Relaxed surfaces of Sr6O7 (P4/nmm)

Miller indices refer to the conventional cell with roughly a = 3.6 Å, c = 32.8 Å. A slab's termination, or an adsorbate's site, needn't be the most stable one. Unless it was free, the lattice is the bulk crystal's, which may come from another functional.

A (001) slab (14 O and 12 Sr atoms), relaxed in r2SCAN:
26
Lattice="3.6233 0 0 0 3.6233 0 0 0 46.3639" pbc="T T F"
O 2.717 2.717 7.71
Sr 0.906 0.906 8.596
O 2.717 2.717 9.197
O 0.906 0.906 11.52
Sr 2.717 2.717 11.572
Sr 0.906 0.906 14.119
O 2.717 2.717 14.13
O 0.906 0.906 16.71
Sr 2.717 2.717 16.712
Sr 0.906 0.906 19.3
O 2.717 2.717 19.3
O 0.906 0.906 21.888
Sr 2.717 2.717 21.888
Sr 0.906 0.906 24.476
O 2.717 2.717 24.476
O 0.906 0.906 27.063
Sr 2.717 2.717 27.064
Sr 0.906 0.906 29.652
O 2.717 2.717 29.654
O 0.906 0.906 32.233
Sr 2.717 2.717 32.245
Sr 0.906 0.906 34.792
O 2.717 2.717 34.844
O 0.906 0.906 37.167
Sr 2.717 2.717 37.768
O 0.906 0.906 38.654

A (111) slab (70 O and 60 Sr atoms), relaxed in r2SCAN:
130
Lattice="5.1241 0 0 2.5621 32.8109 0 0 0 28.0348" pbc="T T F"
O 5.124 0.972 7.715
Sr 2.562 2.084 7.871
O 5.124 2.421 8.056
O 2.562 4.589 8.068
Sr 5.124 4.79 8.115
Sr 2.562 7.278 8.185
O 5.124 7.299 8.225
O 2.562 9.824 8.423
Sr 5.124 9.846 8.361
Sr 2.562 12.404 8.567
O 5.124 12.404 8.625
O 2.562 14.957 8.838
Sr 5.124 14.963 8.777
Sr 2.562 17.52 8.99
O 5.124 17.52 9.051
Sr 5.124 20.08 9.206
O 2.562 20.077 9.266
Sr 2.562 22.638 9.43
O 5.124 22.652 9.487
O 2.562 25.185 9.721
Sr 5.124 25.198 9.659
O 2.562 0.538 10.043
Sr 2.562 27.671 9.96
O 5.124 27.859 9.994
Sr 5.124 1.052 10.185
O 2.562 30.009 10.165
Sr 5.124 30.48 10.212
O 2.562 1.994 10.388
O 2.562 31.449 10.437
O 5.124 4.67 10.537
Sr 2.562 4.483 10.581
O 2.562 7.082 10.671
Sr 5.124 7.11 10.74
Sr 2.562 9.646 10.911
O 5.124 9.673 10.891
O 2.562 12.201 11.091
Sr 5.124 12.201 11.117
Sr 2.562 14.751 11.328
O 5.124 14.758 11.304
O 2.562 17.307 11.515
Sr 5.124 17.305 11.54
O 5.124 19.865 11.727
Sr 2.562 19.856 11.754
O 2.562 22.414 11.947
Sr 5.124 22.415 11.975
Sr 2.562 24.967 12.225
O 5.124 24.982 12.152
O 2.562 27.537 12.429
Sr 5.124 27.499 12.484
O 5.124 29.899 12.732
Sr 2.562 30.522 12.723
O 5.124 31.372 12.668
O 5.124 0.384 12.835
Sr 2.562 1.069 12.767
O 5.124 1.867 12.793
Sr 5.124 4.278 13.026
O 2.562 4.363 13.062
Sr 2.562 6.862 13.26
O 5.124 6.884 13.291
O 2.562 9.432 13.488
Sr 5.124 9.433 13.489
Sr 2.562 11.979 13.699
O 5.124 11.984 13.703
O 2.562 14.529 13.911
Sr 5.124 14.531 13.912
Sr 2.562 17.08 14.123
O 5.124 17.081 14.123
O 2.562 19.627 14.332
Sr 5.124 19.632 14.336
Sr 2.562 22.178 14.545
O 5.124 22.179 14.547
O 2.562 24.727 14.743
Sr 5.124 24.748 14.775
O 5.124 27.247 14.973
Sr 2.562 27.332 15.009
O 2.562 29.743 15.242
O 2.562 31.226 15.2
Sr 5.124 1.089 15.312
O 2.562 1.712 15.303
Sr 5.124 30.541 15.268
O 2.562 0.238 15.367
Sr 2.562 4.111 15.55
O 5.124 4.074 15.605
Sr 5.124 6.644 15.81
O 2.562 6.629 15.882
Sr 2.562 9.196 16.06
O 5.124 9.197 16.087
O 2.562 11.746 16.308
Sr 5.124 11.754 16.281
Sr 2.562 14.306 16.495
O 5.124 14.304 16.52
O 2.562 16.853 16.731
Sr 5.124 16.86 16.707
Sr 2.562 19.409 16.918
O 5.124 19.409 16.944
O 2.562 21.938 17.144
Sr 5.124 21.964 17.124
Sr 2.562 24.5 17.295
O 5.124 24.528 17.363
O 2.562 26.94 17.497
Sr 5.124 27.128 17.454
O 5.124 0.161 17.598
O 5.124 29.616 17.647
Sr 2.562 1.131 17.823
Sr 2.562 30.559 17.85
O 5.124 1.601 17.87
O 2.562 3.752 18.041
O 5.124 31.073 17.992
Sr 5.124 3.939 18.075
O 5.124 6.425 18.314
Sr 2.562 6.413 18.375
O 2.562 8.958 18.548
Sr 5.124 8.973 18.605
Sr 2.562 11.53 18.829
O 5.124 11.534 18.769
O 2.562 14.09 18.984
Sr 5.124 14.09 19.045
O 5.124 16.654 19.197
Sr 2.562 16.647 19.258
O 2.562 19.207 19.41
Sr 5.124 19.207 19.468
O 5.124 21.786 19.612
Sr 2.562 21.764 19.674
O 2.562 24.312 19.81
Sr 5.124 24.333 19.85
Sr 2.562 26.821 19.92
O 5.124 27.022 19.966
O 2.562 29.19 19.979
Sr 5.124 29.527 20.164
O 2.562 30.638 20.32

A (110) slab (70 O and 60 Sr atoms), relaxed in r2SCAN:
130
Lattice="5.1241 0 0 0 32.7107 0 0 0 25.6482" pbc="T T F"
Sr 2.562 7.295 7.688
Sr 0 9.894 7.685
O 2.562 9.894 7.743
O 0 12.48 7.742
Sr 2.562 12.48 7.681
Sr 0 15.064 7.682
O 2.562 15.064 7.742
O 0 17.647 7.742
Sr 2.562 17.647 7.682
Sr 0 20.23 7.681
O 2.562 20.231 7.742
O 0 22.817 7.743
Sr 2.562 22.816 7.685
Sr 0 25.416 7.688
O 0 2.35 7.827
O 2.562 4.71 7.803
Sr 0 4.761 7.782
O 0 7.309 7.762
O 2.562 25.402 7.762
Sr 2.562 27.949 7.782
O 0 28.001 7.803
O 2.562 30.361 7.827
O 0 0.871 7.914
Sr 2.562 1.716 7.875
Sr 0 30.995 7.875
O 2.562 31.84 7.914
O 2.562 7.331 10.218
O 0 9.908 10.215
Sr 2.562 9.908 10.234
Sr 0 12.487 10.235
O 2.562 12.486 10.211
O 0 15.066 10.212
Sr 2.562 15.065 10.236
Sr 0 17.645 10.236
O 2.562 17.645 10.212
O 0 20.225 10.211
Sr 2.562 20.224 10.235
Sr 0 22.803 10.234
O 2.562 22.803 10.215
O 0 25.379 10.218
O 2.562 0.906 10.323
Sr 0 1.713 10.305
O 2.562 2.385 10.328
O 0 4.746 10.254
Sr 2.562 4.786 10.286
Sr 0 7.334 10.253
Sr 2.562 25.377 10.253
Sr 0 27.925 10.286
O 2.562 27.964 10.254
O 0 30.326 10.328
Sr 2.562 30.998 10.305
O 0 31.804 10.323
O 0 0.901 12.824
Sr 2.562 1.676 12.824
O 0 2.379 12.824
Sr 0 4.786 12.824
O 2.562 4.796 12.824
O 0 7.344 12.824
Sr 2.562 7.341 12.824
Sr 0 9.919 12.824
O 2.562 9.919 12.824
O 0 12.491 12.824
Sr 2.562 12.49 12.824
Sr 0 15.067 12.824
O 2.562 15.067 12.824
O 0 17.644 12.824
Sr 2.562 17.644 12.824
Sr 0 20.221 12.824
O 2.562 20.22 12.824
O 0 22.792 12.824
Sr 2.562 22.792 12.824
Sr 0 25.37 12.824
O 2.562 25.367 12.824
O 0 27.915 12.824
Sr 2.562 27.925 12.824
O 2.562 30.332 12.824
Sr 0 31.035 12.824
O 2.562 31.81 12.824
O 2.562 0.906 15.325
Sr 0 1.713 15.343
O 2.562 2.385 15.32
O 0 30.326 15.32
Sr 2.562 30.998 15.343
O 0 31.804 15.325
O 0 4.746 15.394
Sr 2.562 4.786 15.363
Sr 0 7.334 15.395
O 2.562 7.331 15.431
O 0 9.908 15.433
Sr 2.562 9.908 15.414
Sr 0 12.487 15.413
O 2.562 12.486 15.437
O 0 15.066 15.436
Sr 2.562 15.065 15.412
Sr 0 17.645 15.412
O 2.562 17.645 15.436
O 0 20.225 15.437
Sr 2.562 20.224 15.413
Sr 0 22.803 15.414
O 2.562 22.803 15.433
O 0 25.379 15.431
Sr 2.562 25.377 15.395
Sr 0 27.925 15.363
O 2.562 27.964 15.394
O 0 0.871 17.734
O 2.562 31.84 17.734
Sr 2.562 1.716 17.773
O 0 2.35 17.822
O 2.562 4.71 17.845
O 0 28.001 17.845
O 2.562 30.361 17.822
Sr 0 30.995 17.773
Sr 0 4.761 17.866
O 0 7.309 17.886
O 2.562 9.894 17.906
O 0 12.48 17.906
O 2.562 15.064 17.906
O 0 17.647 17.906
O 2.562 20.231 17.906
O 0 22.817 17.906
O 2.562 25.402 17.886
Sr 2.562 27.949 17.866
Sr 2.562 7.295 17.96
Sr 0 9.894 17.963
Sr 2.562 12.48 17.967
Sr 0 15.064 17.966
Sr 2.562 17.647 17.966
Sr 0 20.23 17.967
Sr 2.562 22.816 17.963
Sr 0 25.416 17.96

A (112) slab (70 O and 60 Sr atoms), relaxed in r2SCAN:
130
Lattice="5.1241 0 0 0 33.1096 0 0 0 27.7856" pbc="T T F"
O 0 0.844 7.734
Sr 0 17.963 7.663
O 2.562 17.992 7.755
Sr 2.562 1.946 7.964
O 0 2.27 8.158
O 0 20.301 8.192
Sr 2.562 20.356 8.156
O 2.562 4.422 8.376
Sr 0 4.616 8.437
Sr 0 22.836 8.571
O 2.562 22.871 8.631
Sr 2.562 7.08 8.715
O 0 7.096 8.759
Sr 2.562 25.351 8.994
Sr 0 9.61 9.108
O 0 25.322 9.058
O 2.562 9.576 9.166
Sr 2.562 12.113 9.522
Sr 0 27.772 9.48
O 2.562 27.949 9.536
O 0 12.112 9.579
Sr 0 14.585 9.915
O 0 30.078 9.852
O 2.562 0.248 10.004
O 2.562 14.583 9.986
O 0 17.188 10.032
Sr 2.562 30.553 9.962
Sr 2.562 17.153 10.055
Sr 0 0.782 10.206
O 0 31.476 10.287
O 2.562 1.668 10.471
Sr 0 19.798 10.649
O 2.562 19.83 10.632
O 0 4.295 10.844
Sr 2.562 4.117 10.873
O 0 22.344 11.04
Sr 2.562 22.362 11.084
Sr 0 6.714 11.249
O 2.562 6.69 11.182
Sr 0 24.888 11.53
O 2.562 24.906 11.467
Sr 2.562 9.226 11.643
O 0 9.255 11.622
O 0 27.43 11.935
O 2.562 11.756 12.025
Sr 2.562 27.383 11.985
Sr 0 11.749 12.065
O 0 14.316 12.42
Sr 2.562 14.296 12.446
O 2.562 29.739 12.419
Sr 0 30.346 12.464
O 2.562 31.21 12.489
Sr 2.562 0.577 12.787
Sr 0 16.833 12.751
O 2.562 16.851 12.762
O 0 32.99 12.806
O 0 1.361 12.862
O 0 19.361 13.166
Sr 2.562 19.358 13.153
Sr 0 3.726 13.298
O 2.562 3.792 13.338
Sr 0 21.908 13.601
O 2.562 21.917 13.607
Sr 2.562 6.271 13.739
O 0 6.296 13.773
O 0 24.434 14.012
Sr 2.562 24.459 14.047
Sr 0 8.823 14.184
O 2.562 8.814 14.178
O 2.562 26.938 14.448
Sr 0 27.005 14.488
O 0 11.369 14.62
Sr 2.562 11.373 14.633
O 0 29.37 14.924
Sr 0 13.898 15.035
O 2.562 13.879 15.024
Sr 2.562 30.154 14.998
O 0 30.85 14.98
Sr 0 0.384 15.321
Sr 2.562 16.435 15.34
O 2.562 32.63 15.297
O 2.562 0.992 15.367
O 0 16.415 15.366
Sr 0 18.981 15.72
Sr 2.562 3.348 15.801
O 2.562 18.975 15.761
O 0 3.3 15.851
Sr 2.562 21.504 16.143
O 0 21.476 16.164
Sr 0 5.842 16.256
O 2.562 5.825 16.319
Sr 0 24.016 16.536
O 2.562 24.041 16.604
O 0 8.386 16.746
Sr 2.562 8.369 16.702
O 0 26.436 16.941
Sr 2.562 26.613 16.912
Sr 0 10.933 17.136
O 2.562 10.901 17.153
O 2.562 29.063 17.315
O 0 32.365 17.498
Sr 0 29.949 17.58
Sr 2.562 13.578 17.73
Sr 2.562 0.178 17.823
O 0 13.542 17.754
O 2.562 16.148 17.8
O 2.562 30.482 17.782
O 0 0.652 17.933
Sr 0 16.146 17.871
O 2.562 2.782 18.25
O 0 18.618 18.207
Sr 0 2.959 18.305
Sr 2.562 18.617 18.264
O 2.562 21.155 18.619
O 0 5.409 18.728
Sr 0 21.121 18.678
Sr 2.562 5.38 18.791
O 0 23.634 19.027
Sr 2.562 23.651 19.07
Sr 0 7.894 19.215
O 2.562 7.859 19.155
Sr 0 26.115 19.349
O 2.562 26.309 19.41
O 0 10.43 19.594
Sr 2.562 10.375 19.629
O 0 28.46 19.627
Sr 2.562 28.785 19.822
O 2.562 12.738 20.031
Sr 0 12.768 20.122
O 0 29.886 20.052

A (112) slab (70 O and 60 Sr atoms), relaxed in r2SCAN with the first 52 atoms held:
130
Lattice="5.1241 0 0 0 33.1096 0 0 0 29.1321" pbc="T T F"
Sr 0 16.843 12.235
O 2.562 16.843 12.235
O 0 32.981 12.17
Sr 2.562 0.678 12.296
O 0 1.329 12.398
O 0 19.401 12.636
Sr 2.562 19.401 12.636
Sr 0 3.692 12.769
O 2.562 3.653 12.762
Sr 0 21.959 13.037
O 2.562 21.96 13.037
O 0 6.217 13.164
Sr 2.562 6.209 13.163
O 0 24.514 13.437
Sr 2.562 24.522 13.438
Sr 0 8.772 13.564
O 2.562 8.771 13.564
Sr 0 27.038 13.832
O 2.562 27.078 13.839
O 0 11.33 13.965
Sr 2.562 11.329 13.965
O 0 29.401 14.203
Sr 2.562 30.053 14.305
Sr 0 13.888 14.366
O 2.562 13.888 14.366
O 0 30.859 14.431
O 2.562 32.585 14.701
Sr 0 0.281 14.828
O 0 16.446 14.766
Sr 2.562 16.446 14.766
O 2.562 0.933 14.93
Sr 0 19.005 15.167
O 2.562 19.004 15.167
O 0 3.256 15.294
Sr 2.562 3.296 15.3
O 0 21.563 15.568
Sr 2.562 21.562 15.568
Sr 0 5.812 15.694
O 2.562 5.82 15.695
Sr 0 24.125 15.969
O 2.562 24.118 15.968
O 0 8.374 16.095
Sr 2.562 8.375 16.095
Sr 2.562 26.642 16.364
O 0 26.681 16.37
Sr 0 10.933 16.496
O 2.562 10.933 16.496
O 2.562 29.005 16.734
Sr 0 29.656 16.836
O 0 13.491 16.897
Sr 2.562 13.491 16.897
O 2.562 30.462 16.962
Sr 0 4.743 7.72
O 2.562 4.804 7.79
Sr 2.562 7.172 8.116
O 0 7.121 8.183
Sr 0 9.664 8.516
O 2.562 9.688 8.577
Sr 2.562 12.187 8.905
O 0 12.181 8.968
O 0 30.204 9.184
Sr 0 14.717 9.304
O 2.562 14.726 9.366
Sr 2.562 31.096 9.419
O 0 31.646 9.595
O 2.562 0.294 9.666
Sr 2.562 17.25 9.717
O 0 17.257 9.775
Sr 0 1.007 9.906
O 2.562 1.701 10.059
O 0 4.039 10.069
Sr 2.562 4.1 10.148
Sr 0 19.79 10.119
O 2.562 19.792 10.178
Sr 2.562 22.327 10.518
Sr 0 6.658 10.638
O 2.562 6.678 10.625
O 0 22.33 10.573
Sr 0 24.87 10.907
O 0 9.208 10.994
Sr 2.562 9.214 11.034
O 2.562 24.848 10.973
Sr 2.562 27.297 11.34
Sr 0 11.76 11.427
O 2.562 11.768 11.403
O 0 27.368 11.411
O 2.562 29.683 11.535
Sr 0 30.153 11.678
O 0 14.309 11.795
Sr 2.562 14.301 11.828
O 2.562 31.115 11.926
O 0 32.329 17.207
Sr 0 16.033 17.304
O 2.562 16.025 17.338
Sr 2.562 0.181 17.454
O 0 0.651 17.597
O 2.562 2.966 17.721
O 0 18.566 17.729
Sr 2.562 18.574 17.705
Sr 0 3.037 17.792
Sr 0 21.12 18.098
O 2.562 21.126 18.138
O 0 5.486 18.159
Sr 2.562 5.464 18.225
O 0 23.656 18.507
Sr 2.562 23.676 18.494
Sr 0 8.007 18.614
O 2.562 8.005 18.559
O 0 10.542 18.955
Sr 2.562 10.544 19.013
Sr 0 26.234 18.984
O 2.562 26.295 19.063
O 0 28.633 19.073
Sr 2.562 29.328 19.226
Sr 0 13.084 19.415
O 2.562 13.077 19.358
O 0 30.04 19.466
O 2.562 31.798 19.537
Sr 0 32.348 19.713
O 0 15.608 19.766
Sr 2.562 15.617 19.828
O 2.562 0.13 19.948
Sr 0 18.147 20.227
O 2.562 18.153 20.165
O 0 20.646 20.555
Sr 2.562 20.67 20.616
O 2.562 23.213 20.949
Sr 0 23.162 21.016
O 0 25.53 21.342
Sr 2.562 25.591 21.412
